Relaxed structures: LiSr2AgO4

One point defect at a time was put into LiSr2AgO4: O vacancy; Sr vacancy; O interstitial. The perfect cell has 32 atoms. Its lattice was held, and the atoms relaxed.

LiSr2AgO4 (P4/mmm), relaxed in r2SCAN+D3(BJ)-ATM:
{"group": "P4/mmm", "cell": {"a": 5.695, "c": 3.379}, "sites": [["Ag", "1c", 0.5, 0.5, 0], ["Li", "1a", 0, 0, 0], ["O", "4j", 0.2511, 0.2511, 0], ["Sr", "2e", 0, 0.5, 0.5]]}

A neutral O vacancy in LiSr2AgO4 (P4/mmm), 32-atom cell, relaxed in r2SCAN:
{"group": "Imm2", "cell": {"a": 8.077, "b": 13.581, "c": 8.077}, "sites": [["Ag", "2a", 0, 0, 0.48], ["Ag", "2b", 0, 0.5, 0.5056], ["Ag", "4d", 0, 0.2478, 0.4973], ["Li", "2a", 0, 0, 0.9804], ["Li", "2b", 0, 0.5, 0.0025], ["Li", "4d", 0, 0.2458, 0.0065], ["O", "2a", 0, 0, 0.7623], ["O", "2b", 0, 0.5, 0.2549], ["O", "2b", 0, 0.5, 0.7499], ["O", "4c", 0.2447, 0, 0.0153], ["O", "4c", 0.2449, 0.5, 0.9867], ["O", "4d", 0, 0.2418, 0.2499], ["O", "4d", 0, 0.2499, 0.7472], ["O", "8e", 0.2485, 0.2504, 0.4995], ["Sr", "8e", 0.2373, 0.3709, 0.7551], ["Sr", "8e", 0.2447, 0.1211, 0.7472]]}

A neutral O vacancy in LiSr2AgO4 (P4/mmm), 32-atom cell, relaxed in PBEsol:
{"group": "Imm2", "cell": {"a": 8.027, "b": 13.493, "c": 8.027}, "sites": [["Ag", "2a", 0, 0, 0.4811], ["Ag", "2b", 0, 0.5, 0.5054], ["Ag", "4d", 0, 0.2476, 0.4974], ["Li", "2a", 0, 0, 0.9823], ["Li", "2b", 0, 0.5, 0.0029], ["Li", "4d", 0, 0.2458, 0.0059], ["O", "2a", 0, 0, 0.7621], ["O", "2b", 0, 0.5, 0.2541], ["O", "2b", 0, 0.5, 0.7506], ["O", "4c", 0.2446, 0, 0.0147], ["O", "4c", 0.2457, 0.5, 0.9866], ["O", "4d", 0, 0.2419, 0.2496], ["O", "4d", 0, 0.2499, 0.7476], ["O", "8e", 0.2488, 0.2502, 0.4995], ["Sr", "8e", 0.2373, 0.371, 0.7548], ["Sr", "8e", 0.2448, 0.1212, 0.7473]]}

A neutral O vacancy in LiSr2AgO4 (P4/mmm), 32-atom cell, relaxed in r2SCAN+D3(BJ)-ATM:
{"group": "Imm2", "cell": {"a": 8.054, "b": 13.518, "c": 8.054}, "sites": [["Ag", "2a", 0, 0, 0.4798], ["Ag", "2b", 0, 0.5, 0.5056], ["Ag", "4d", 0, 0.248, 0.4974], ["Li", "2a", 0, 0, 0.9807], ["Li", "2b", 0, 0.5, 0.0026], ["Li", "4d", 0, 0.2458, 0.006], ["O", "2a", 0, 0, 0.7622], ["O", "2b", 0, 0.5, 0.2545], ["O", "2b", 0, 0.5, 0.7503], ["O", "4c", 0.2443, 0, 0.0153], ["O", "4c", 0.2446, 0.5, 0.9869], ["O", "4d", 0, 0.2421, 0.2495], ["O", "4d", 0, 0.2499, 0.7476], ["O", "8e", 0.2488, 0.2505, 0.4996], ["Sr", "8e", 0.2376, 0.371, 0.7551], ["Sr", "8e", 0.2449, 0.1212, 0.7472]]}

A neutral Sr vacancy in LiSr2AgO4 (P4/mmm), 32-atom cell, spin-polarized, relaxed in r2SCAN:
{"group": "Fmmm", "cell": {"a": 11.422, "b": 11.422, "c": 13.581}, "sites": [["Ag", "16m", 0, 0.2488, 0.1245], ["Li", "16n", 0.2404, 0, 0.1204], ["O", "32p", 0.1235, 0.1261, 0.3782], ["O", "32p", 0.1283, 0.1305, 0.133], ["Sr", "4b", 0, 0, 0.5], ["Sr", "8e", 0.25, 0.25, 0], ["Sr", "8f", 0.25, 0.25, 0.25], ["Sr", "8i", 0, 0, 0.2406]]}

A neutral Sr vacancy in LiSr2AgO4 (P4/mmm), 32-atom cell, spin-polarized, relaxed in PBEsol:
{"group": "Fmmm", "cell": {"a": 11.352, "b": 11.352, "c": 13.493}, "sites": [["Ag", "16m", 0, 0.2494, 0.1247], ["Li", "16n", 0.2409, 0, 0.1205], ["O", "32p", 0.1237, 0.1254, 0.3784], ["O", "32p", 0.1284, 0.1311, 0.1333], ["Sr", "4b", 0, 0, 0.5], ["Sr", "8e", 0.25, 0.25, 0], ["Sr", "8f", 0.25, 0.25, 0.25], ["Sr", "8i", 0, 0, 0.2394]]}

A neutral Sr vacancy in LiSr2AgO4 (P4/mmm), 32-atom cell, spin-polarized, relaxed in r2SCAN+D3(BJ)-ATM:
{"group": "Fmmm", "cell": {"a": 11.39, "b": 11.39, "c": 13.518}, "sites": [["Ag", "16m", 0, 0.2486, 0.1243], ["Li", "16n", 0.2408, 0, 0.1202], ["O", "32p", 0.1236, 0.126, 0.378], ["O", "32p", 0.1285, 0.1301, 0.1326], ["Sr", "4b", 0, 0, 0.5], ["Sr", "8e", 0.25, 0.25, 0], ["Sr", "8f", 0.25, 0.25, 0.25], ["Sr", "8i", 0, 0, 0.2406]]}

A neutral O interstitial in LiSr2AgO4 (P4/mmm), 32-atom cell, relaxed in r2SCAN:
33
Lattice="-5.7111 5.7111 0 -5.7111 -5.7111 0 5.7111 0 6.7903" pbc="T T T"
Ag -2.89 -2.89 0.092
O -7.183 -1.472 0.06
O -4.328 -1.485 0.055
Li -5.709 0.002 0.071
O -7.196 1.384 0.055
O -1.492 1.409 0.078
Ag -2.903 2.809 0.06
O -4.302 4.219 0.078
O -4.329 -4.329 0.322
Sr -2.899 -0.022 1.706
Sr -5.733 2.812 1.706
Sr -5.808 -2.823 1.778
Sr -8.534 -0.097 1.778
O -4.288 1.423 3.182
O -1.467 -1.467 3.332
Li 0.009 0.009 3.337
O -1.471 -4.301 3.424
Ag -2.891 -2.891 3.373
O -4.301 -1.471 3.424
O 1.405 -1.46 3.441
O -1.46 1.405 3.441
O 1.409 1.409 3.377
Ag -2.893 2.818 3.424
O -1.469 4.242 3.488
Li -5.645 0.066 3.564
Sr -0.119 -2.755 5.074
Sr -2.755 -0.119 5.074
Sr 2.828 -0.018 5.118
Sr -0.018 2.828 5.118
O -4.711 1 5.766
O 1.394 1.394 6.756
O -1.495 4.216 6.753
Li -0.132 5.579 6.761

A neutral O interstitial in LiSr2AgO4 (P4/mmm), 32-atom cell, relaxed in PBEsol:
33
Lattice="-5.6761 5.6761 0 -5.6761 -5.6761 0 5.6761 0 6.7466" pbc="T T T"
Ag -2.874 -2.874 0.092
O -7.137 -1.461 0.062
O -4.304 -1.472 0.056
Li -5.674 0.002 0.073
O -7.148 1.372 0.056
O -1.478 1.401 0.077
Ag -2.883 2.793 0.062
O -4.276 4.198 0.077
O -4.304 -4.304 0.305
Sr -2.883 -0.021 1.696
Sr -5.697 2.793 1.696
Sr -5.771 -2.803 1.767
Sr -8.479 -0.095 1.767
O -4.262 1.414 3.163
Ag -2.872 -2.872 3.35
O -1.455 -1.455 3.311
Li 0.008 0.008 3.314
O 1.399 1.399 3.35
O -1.46 -4.276 3.403
O -4.276 -1.46 3.403
O 1.396 -1.448 3.42
O -1.448 1.396 3.42
Ag -2.873 2.803 3.402
Li -5.615 0.061 3.548
O -1.456 4.22 3.464
Sr -0.119 -2.736 5.043
Sr -2.736 -0.119 5.043
Sr 2.81 -0.018 5.087
Sr -0.018 2.81 5.087
O -4.69 0.986 5.717
O 1.385 1.385 6.714
O -1.484 4.192 6.708
Li -0.141 5.535 6.722

A neutral O interstitial in LiSr2AgO4 (P4/mmm), 32-atom cell, relaxed in r2SCAN+D3(BJ)-ATM:
33
Lattice="-5.6949 5.6949 0 -5.6949 -5.6949 0 5.6949 0 6.7589" pbc="T T T"
Ag -2.885 -2.885 0.088
O -7.16 -1.466 0.061
O -4.318 -1.479 0.053
Li -5.694 0.001 0.071
O -7.174 1.377 0.053
O -1.485 1.404 0.078
Ag -2.894 2.801 0.061
O -4.291 4.21 0.078
O -4.323 -4.323 0.313
Sr -2.892 -0.022 1.698
Sr -5.717 2.803 1.698
Sr -5.79 -2.814 1.77
Sr -8.509 -0.095 1.77
O -4.276 1.419 3.167
O -1.459 -1.459 3.316
Li 0.009 0.009 3.321
O -1.464 -4.29 3.408
Ag -2.881 -2.881 3.357
O -4.29 -1.464 3.408
O 1.4 -1.453 3.425
O -1.453 1.4 3.425
O 1.404 1.404 3.36
Ag -2.883 2.812 3.41
O -1.461 4.234 3.474
Li -5.63 0.065 3.556
Sr -0.118 -2.745 5.051
Sr -2.745 -0.118 5.051
Sr 2.82 -0.017 5.095
Sr -0.017 2.82 5.095
O -4.707 0.988 5.728
O 1.388 1.388 6.725
O -1.491 4.204 6.723
Li -0.133 5.562 6.735
